Relaxed structures: InSb2Se3

One point defect at a time was put into InSb2Se3: Sb vacancy (3-fold site); Sb interstitial. The perfect cell has 48 atoms. Its lattice was held, and the atoms relaxed.

InSb2Se3 (P-3m1), relaxed in r2SCAN+D3(BJ):
{"group": "P-3m1", "cell": {"a": 4.05, "c": 23.122}, "sites": [["In", "2c", 0, 0, 0.122], ["Sb", "2d", "1/3", "2/3", 0.2799], ["Sb", "2d", "1/3", "2/3", 0.5349], ["Se", "2c", 0, 0, 0.346], ["Se", "2d", "1/3", "2/3", 0.0665], ["Se", "2d", "1/3", "2/3", 0.7999]]}

A neutral Sb vacancy (3-fold site) in InSb2Se3 (P-3m1), 48-atom cell, spin-polarized, relaxed in r2SCAN+D3(BJ):
{"group": "P3m1", "cell": {"a": 8.099, "c": 23.122}, "sites": [["In", "1c", "2/3", "1/3", 0.1236], ["In", "1c", "2/3", "1/3", 0.8771], ["In", "3d", 0.1668, 0.3335, 0.1235], ["In", "3d", 0.1672, 0.3345, 0.8764], ["Sb", "1a", 0, 0, 0.2814], ["Sb", "1b", "1/3", "2/3", 0.4638], ["Sb", "1b", "1/3", "2/3", 0.7183], ["Sb", "3d", 0.3083, 0.1541, 0.4666], ["Sb", "3d", 0.3319, 0.1659, 0.7179], ["Sb", "3d", 0.5008, 0.0015, 0.2821], ["Sb", "3d", 0.5014, 0.0029, 0.5319], ["Se", "1a", 0, 0, 0.068], ["Se", "1a", 0, 0, 0.7984], ["Se", "1b", "1/3", "2/3", 0.2023], ["Se", "1b", "1/3", "2/3", 0.9327], ["Se", "1c", "2/3", "1/3", 0.3506], ["Se", "1c", "2/3", "1/3", 0.652], ["Se", "3d", 0, 0.5, 0.068], ["Se", "3d", 0.0024, 0.5012, 0.7986], ["Se", "3d", 0.1649, 0.3298, 0.6521], ["Se", "3d", 0.1666, 0.3332, 0.3477], ["Se", "3d", 0.3329, 0.1665, 0.932], ["Se", "3d", 0.3337, 0.1668, 0.2017]]}

A neutral Sb vacancy (3-fold site) in InSb2Se3 (P-3m1), 48-atom cell, spin-polarized, relaxed in rVV10:
{"group": "P3m1", "cell": {"a": 8.318, "c": 22.76}, "sites": [["In", "1c", "2/3", "1/3", 0.1205], ["In", "1c", "2/3", "1/3", 0.8808], ["In", "3d", 0.1659, 0.3319, 0.1203], ["In", "3d", 0.1677, 0.3354, 0.8793], ["Sb", "1a", 0, 0, 0.2832], ["Sb", "1b", "1/3", "2/3", 0.4643], ["Sb", "1b", "1/3", "2/3", 0.7163], ["Sb", "3d", 0.3195, 0.1598, 0.4632], ["Sb", "3d", 0.3311, 0.1655, 0.7151], ["Sb", "3d", 0.5005, 0.0009, 0.285], ["Sb", "3d", 0.5019, 0.0037, 0.5339], ["Se", "1a", 0, 0, 0.0618], ["Se", "1a", 0, 0, 0.7978], ["Se", "1b", "1/3", "2/3", 0.2041], ["Se", "1b", "1/3", "2/3", 0.9382], ["Se", "1c", "2/3", "1/3", 0.3594], ["Se", "1c", "2/3", "1/3", 0.6471], ["Se", "3d", 0.0004, 0.5002, 0.0632], ["Se", "3d", 0.0042, 0.5021, 0.7983], ["Se", "3d", 0.1642, 0.3284, 0.6472], ["Se", "3d", 0.1674, 0.3348, 0.3522], ["Se", "3d", 0.3322, 0.1661, 0.2023], ["Se", "3d", 0.3325, 0.1663, 0.9369]]}

A neutral Sb interstitial in InSb2Se3 (P-3m1), 48-atom cell, relaxed in r2SCAN+D3(BJ):
{"group": "P3m1", "cell": {"a": 8.099, "c": 23.122}, "sites": [["In", "1b", "1/3", "2/3", 0.1184], ["In", "1b", "1/3", "2/3", 0.8926], ["In", "3d", 0.3328, 0.1664, 0.1197], ["In", "3d", 0.3344, 0.1672, 0.8889], ["Sb", "1a", 0, 0, 0.4441], ["Sb", "1a", 0, 0, 0.5887], ["Sb", "1a", 0, 0, 0.7401], ["Sb", "1c", "2/3", "1/3", 0.2762], ["Sb", "1c", "2/3", "1/3", 0.519], ["Sb", "3d", 0.0003, 0.5002, 0.7312], ["Sb", "3d", 0.167, 0.334, 0.2746], ["Sb", "3d", 0.1732, 0.3464, 0.5134], ["Sb", "3d", 0.5076, 0.0153, 0.4425], ["Se", "1a", 0, 0, 0.1967], ["Se", "1a", 0, 0, 0.9439], ["Se", "1b", "1/3", "2/3", 0.3399], ["Se", "1b", "1/3", "2/3", 0.6649], ["Se", "1c", "2/3", "1/3", 0.0647], ["Se", "1c", "2/3", "1/3", 0.8124], ["Se", "3d", 0.0005, 0.5003, 0.1984], ["Se", "3d", 0.1649, 0.3298, 0.8105], ["Se", "3d", 0.1667, 0.3334, 0.0643], ["Se", "3d", 0.3344, 0.1672, 0.3434], ["Se", "3d", 0.3388, 0.1694, 0.6655], ["Se", "3d", 0.5008, 0.0016, 0.9448]]}

A neutral Sb interstitial in InSb2Se3 (P-3m1), 48-atom cell, relaxed in rVV10:
{"group": "P3m1", "cell": {"a": 8.318, "c": 22.76}, "sites": [["In", "1b", "1/3", "2/3", 0.1147], ["In", "1b", "1/3", "2/3", 0.8955], ["In", "3d", 0.3324, 0.1662, 0.1164], ["In", "3d", 0.3361, 0.1681, 0.8907], ["Sb", "1a", 0, 0, 0.4456], ["Sb", "1a", 0, 0, 0.5893], ["Sb", "1a", 0, 0, 0.7405], ["Sb", "1c", "2/3", "1/3", 0.2754], ["Sb", "1c", "2/3", "1/3", 0.528], ["Sb", "3d", 0.002, 0.501, 0.7268], ["Sb", "3d", 0.1673, 0.3346, 0.2771], ["Sb", "3d", 0.1771, 0.3542, 0.5174], ["Sb", "3d", 0.5102, 0.0204, 0.446], ["Se", "1a", 0, 0, 0.1978], ["Se", "1a", 0, 0, 0.9469], ["Se", "1b", "1/3", "2/3", 0.3455], ["Se", "1b", "1/3", "2/3", 0.6574], ["Se", "1c", "2/3", "1/3", 0.0595], ["Se", "1c", "2/3", "1/3", 0.8104], ["Se", "3d", 0.1641, 0.3282, 0.8084], ["Se", "3d", 0.1658, 0.3316, 0.0589], ["Se", "3d", 0.3319, 0.166, 0.3466], ["Se", "3d", 0.3476, 0.1738, 0.6595], ["Se", "3d", 0.5006, 0.0012, 0.1987], ["Se", "3d", 0.5013, 0.0026, 0.949]]}
